Relaxed crystal structures

MgAu4 (I4/m), relaxed in r2SCAN:
{"group": "I4/m", "cell": {"a": 6.533, "c": 4.071}, "sites": [["Mg", "2a", 0, 0, 0], ["Au", "8h", 0.203, 0.3986, 0]]}

MgAu8 (P-31m), relaxed in r2SCAN:
{"group": "P-31m", "cell": {"a": 5.107, "c": 13.951}, "sites": [["Au", "1a", 0, 0, 0], ["Mg", "2c", "1/3", "2/3", 0], ["Au", "6k", 0.3423, 0, 0.1609], ["Au", "6k", 0.6669, 0, 0.3318], ["Au", "1b", 0, 0, 0.5], ["Au", "2d", "1/3", "2/3", 0.5]]}

MgAu8 (C2/m), relaxed in r2SCAN:
{"group": "C2/m", "cell": {"a": 5.009, "b": 8.787, "c": 14.429, "beta": 97.65}, "sites": [["Mg", "4i", 0.8398, 0, 0.0874], ["Au", "8j", 0.8385, 0.3375, 0.0797], ["Au", "4i", 0.5715, 0, 0.2463], ["Au", "8j", 0.5688, 0.3343, 0.2471], ["Au", "4i", 0.299, 0, 0.4161], ["Au", "8j", 0.2984, 0.3337, 0.4155]]}
